Relaxed surfaces of TiCoGa5 (P4/mmm)

Miller indices refer to the conventional cell with roughly a = 4.1 Å, c = 6.5 Å. A slab's termination, or an adsorbate's site, needn't be the most stable one. Unless it was free, the lattice is the bulk crystal's, which may come from another functional.

A (112) slab (5 Co, 25 Ga and 5 Ti atoms), relaxed in r2SCAN+rVV10:
35
Lattice="5.6789 0 0 0 8.5647 0 0 0 23.6043" pbc="T T F"
Ga 1.4 2.385 7.171
Ga 4.279 2.385 7.171
Ga 2.839 4.764 7.34
Ga 1.402 7.182 7.478
Ga 4.277 7.182 7.478
Co 2.839 0.564 7.61
Ti 0 4.769 7.728
Ga 1.397 0.499 9.397
Ga 4.281 0.499 9.397
Ga 0 2.876 9.648
Co 0 7.151 9.685
Ti 2.839 2.867 9.833
Ga 1.48 5.284 9.828
Ga 4.199 5.284 9.828
Ga 1.405 7.214 11.574
Ga 4.274 7.214 11.574
Ti 0 1.034 11.802
Ga 2.839 1.034 11.802
Co 2.839 5.316 11.802
Ga 1.405 3.418 12.03
Ga 4.274 3.418 12.03
Ga 1.48 5.348 13.776
Ga 4.199 5.348 13.776
Ti 2.839 7.765 13.771
Co 0 3.481 13.92
Ga 0 7.756 13.956
Ga 1.397 1.569 14.208
Ga 4.281 1.569 14.208
Ti 0 5.863 15.876
Co 2.839 1.503 15.994
Ga 1.402 3.45 16.126
Ga 4.277 3.45 16.126
Ga 2.839 5.868 16.265
Ga 1.4 8.247 16.434
Ga 4.279 8.247 16.434

A (100) slab (4 Co, 20 Ga and 4 Ti atoms), relaxed in r2SCAN+rVV10 with the first 14 atoms held:
28
Lattice="4.0156 0 0 0 6.4113 0 0 0 28.7547" pbc="T T F"
Ga 2.008 0 11.366
Ga 0 1.906 11.366
Ga 0 4.505 11.366
Ti 0 0 13.373
Ga 2.008 1.906 13.373
Co 0 3.206 13.373
Ga 2.008 4.505 13.373
Ga 2.008 0 15.381
Ga 0 1.906 15.381
Ga 0 4.505 15.381
Ti 0 0 17.389
Ga 2.008 1.906 17.389
Co 0 3.206 17.389
Ga 2.008 4.505 17.389
Ga 2.008 0 7.134
Ga 0 1.835 7.235
Ga 0 4.576 7.235
Ga 2.008 1.879 9.235
Ga 2.008 4.532 9.235
Co 0 3.206 9.313
Ti 0 0 9.543
Ga 2.008 0 19.407
Ga 0 1.932 19.418
Ga 0 4.48 19.418
Ti 0 0 21.189
Co 0 3.206 21.398
Ga 2.008 1.873 21.64
Ga 2.008 4.538 21.64

A (113) slab (14 Co, 70 Ga and 14 Ti atoms), relaxed in r2SCAN+rVV10:
98
Lattice="5.6789 0 0 0 21.323 0 0 0 26.6525" pbc="T T F"
Ga 2.839 0.119 7.341
Ti 0 0.262 7.726
Ga 1.42 2.505 7.793
Ga 4.259 2.505 7.793
Ga 1.408 13.268 7.923
Ga 4.271 13.268 7.923
Ga 1.475 16.87 8.108
Ga 4.204 16.87 8.108
Ga 1.388 6.107 8.213
Ga 4.291 6.107 8.213
Co 0 15.069 8.318
Co 2.839 4.305 8.39
Ga 2.839 8.365 8.828
Ga 0 19.045 8.845
Ti 2.839 19.082 9.102
Ti 0 8.275 9.21
Ga 1.371 10.615 9.379
Ga 4.308 10.615 9.379
Co 2.839 12.545 9.667
Ga 1.489 0.021 9.778
Ga 4.19 0.021 9.778
Co 0 1.866 9.929
Ga 1.396 3.808 10.104
Ga 4.283 3.808 10.104
Ga 1.45 14.565 10.092
Ga 4.228 14.565 10.092
Ga 2.839 16.844 10.69
Ga 0 6.076 10.775
Ti 0 16.777 10.82
Ti 2.839 6.049 10.958
Ga 1.473 8.401 11.384
Ga 4.206 8.401 11.384
Ga 1.394 19.092 11.414
Ga 4.285 19.092 11.414
Co 0 10.281 11.554
Ga 1.439 12.153 11.585
Ga 4.24 12.153 11.585
Co 2.839 21.002 11.705
Ga 1.412 1.593 11.834
Ga 4.267 1.593 11.834
Ga 0 14.478 12.418
Ti 2.839 14.51 12.427
Ti 0 3.865 12.587
Ga 2.839 3.851 12.583
Ga 1.426 16.809 13.105
Ga 4.253 16.809 13.105
Ga 1.407 6.139 13.22
Ga 4.272 6.139 13.22
Co 2.839 8.052 13.326
Co 0 18.713 13.326
Ga 1.407 9.965 13.433
Ga 4.272 9.965 13.433
Ga 1.426 20.618 13.548
Ga 4.253 20.618 13.548
Ti 0 12.239 14.065
Ga 2.839 12.253 14.07
Ga 0 1.625 14.234
Ti 2.839 1.594 14.225
Ga 1.412 14.511 14.818
Ga 4.267 14.511 14.818
Co 2.839 16.425 14.948
Ga 1.439 3.95 15.068
Ga 4.24 3.95 15.068
Co 0 5.823 15.098
Ga 1.394 18.335 15.239
Ga 4.285 18.335 15.239
Ga 1.473 7.703 15.269
Ga 4.206 7.703 15.269
Ti 2.839 10.055 15.695
Ti 0 20.65 15.833
Ga 0 10.027 15.878
Ga 2.839 20.582 15.963
Ga 1.396 12.295 16.548
Ga 4.283 12.295 16.548
Ga 1.45 1.539 16.56
Ga 4.228 1.539 16.56
Co 0 14.237 16.724
Ga 1.489 16.083 16.874
Ga 4.19 16.083 16.874
Co 2.839 3.559 16.985
Ga 1.371 5.489 17.274
Ga 4.308 5.489 17.274
Ti 0 7.829 17.443
Ti 2.839 18.345 17.55
Ga 2.839 7.739 17.825
Ga 0 18.382 17.808
Co 0 1.035 18.334
Co 2.839 11.799 18.263
Ga 1.388 9.997 18.439
Ga 4.291 9.997 18.439
Ga 1.475 20.557 18.544
Ga 4.204 20.557 18.544
Ga 1.408 2.835 18.73
Ga 4.271 2.835 18.73
Ga 1.42 13.598 18.86
Ga 4.259 13.598 18.86
Ti 0 15.841 18.926
Ga 2.839 15.984 19.311

A (102) slab (10 Co, 50 Ga and 10 Ti atoms), relaxed in r2SCAN+rVV10:
70
Lattice="8.0312 0 0 0 10.2764 0 0 0 27.2263" pbc="T T F"
Ga 2.008 8.519 7.454
Ga 2.008 1.112 7.778
Ga 6.023 1.201 7.792
Ga 0.014 4.396 8.157
Ga 4.002 4.396 8.157
Ga 4.041 9.85 8.549
Ga 8.006 9.85 8.549
Co 4.018 2.06 8.651
Co 8.029 2.06 8.651
Ti 0.148 7.095 8.786
Ti 3.868 7.095 8.786
Ga 2.008 2.906 9.603
Ga 6.023 2.985 9.614
Ga 6.023 5.623 9.618
Ga 2.008 5.504 9.798
Ga 6.023 8.383 9.805
Ga 2.008 8.363 10.121
Ga 0 1.195 10.796
Ga 4.015 1.195 10.796
Co 4.04 9.11 11.06
Co 8.007 9.11 11.06
Ti 0.008 3.969 11.213
Ti 4.008 3.969 11.213
Ga 4.064 6.725 11.348
Ga 7.983 6.725 11.348
Ga 2.008 9.95 12.084
Ga 6.023 9.895 12.051
Ga 2.008 2.406 12.375
Ga 6.023 2.413 12.36
Ga 2.008 5.203 12.597
Ga 6.023 5.189 12.589
Ga 4.027 8.385 13.336
Ga 8.019 8.385 13.336
Ti 0 0.862 13.613
Ti 4.016 0.862 13.613
Co 0 6 13.613
Co 4.016 6 13.613
Ga 0.012 3.614 13.89
Ga 4.004 3.614 13.89
Ga 2.008 6.81 14.637
Ga 6.023 6.797 14.629
Ga 2.008 9.586 14.867
Ga 6.023 9.594 14.851
Ga 6.023 2.05 15.142
Ga 2.008 2.105 15.176
Ga 0.048 5.274 15.879
Ga 3.967 5.274 15.879
Ti 4.023 8.031 16.013
Ti 8.024 8.031 16.013
Co 0.024 2.89 16.166
Co 3.991 2.89 16.166
Ga 0 0.528 16.43
Ga 4.016 0.528 16.43
Ga 6.023 3.637 17.106
Ga 2.008 3.616 17.421
Ga 6.023 6.495 17.428
Ga 2.008 6.377 17.608
Ga 2.008 9.014 17.612
Ga 6.023 9.094 17.624
Ti 4.163 4.905 18.441
Ti 7.884 4.905 18.441
Co 0.003 9.94 18.576
Co 4.013 9.94 18.576
Ga 0.025 2.149 18.677
Ga 3.991 2.149 18.677
Ga 4.029 7.603 19.07
Ga 8.018 7.603 19.07
Ga 2.008 0.522 19.435
Ga 6.023 0.611 19.448
Ga 6.023 3.48 19.772
